Crystal record: LuScSe4 (P4mm)

This crystal was derived from LaSe2 (Pma2; itself a constructed crystal) by replacing La by Lu, then making a 1 + 1 superlattice of Lu and Sc (001) planes.

VASP relaxed the cell in r2SCAN, with PBE PAW potentials (Sc_sv, Se, Lu), a 500 eV cutoff, Gaussian smearing of 0.1 eV. A copy was also relaxed with PBEsol (VASP) and the machine-learned potential PET-OMat-S.

Computing times, on virtual CPUs of a shared Intel Xeon server
Method | k-points | One run
r2SCAN (VASP) | 10×10×5 | not given
r2SCAN (GPAW) | 10×10×5 | 2.8 min on 6 CPUs
PBEsol (VASP) | 10×10×5 | not given
LAK (VASP) | 10×10×5 | not given
MS0 (VASP) | 10×10×5 | not given
HSE06 (VASP) | 10×10×6 | not given
PET-OMat-S | n/a | under 1 s on 1 CPU
One run is the wall time to compute the 6-atom cell from scratch, at fixed geometry with those k-points, plus any analysis of its bands, orbitals and charges, which differs between methods. HSE06 (VASP) takes its exact exchange from every second k-point along each axis.

A machine-learned potential finds that this structure, once disturbed, distorts and gains at least 10 meV per atom. The density of states is a broadened average over interpolated bands, and can be 20% or more from the value at the Fermi level itself.

The crystal is tetragonal (P4mm). Its primitive cell in extended XYZ format, in Å:
6
Lattice="3.9781 0 0 0 3.9781 0 0 0 8.0384" pbc="T T T"
Se 0 0 2.803
Se 0 1.989 5.864
Se 1.989 1.989 0.749
Se 1.989 0 5.864
Sc 0 0 8.003
Lu 1.989 1.989 3.616

At 0 K, PET-OMat-S finds almost no stiffness against one strain.

Method | Formation energy (eV/atom) | Volume per atom (Å³) | Density of states within 0.4 eV of E_F (states/eV per atom)
r2SCAN | −1.542 | 21.20 | 0.15
PBEsol | −1.418 | 20.45 | 0.17
PET-OMat-S | −1.357 | 21.27 | n/a

It has no band gap in r2SCAN, and the states at the Fermi level are mainly Se p. It has none in HSE06 either.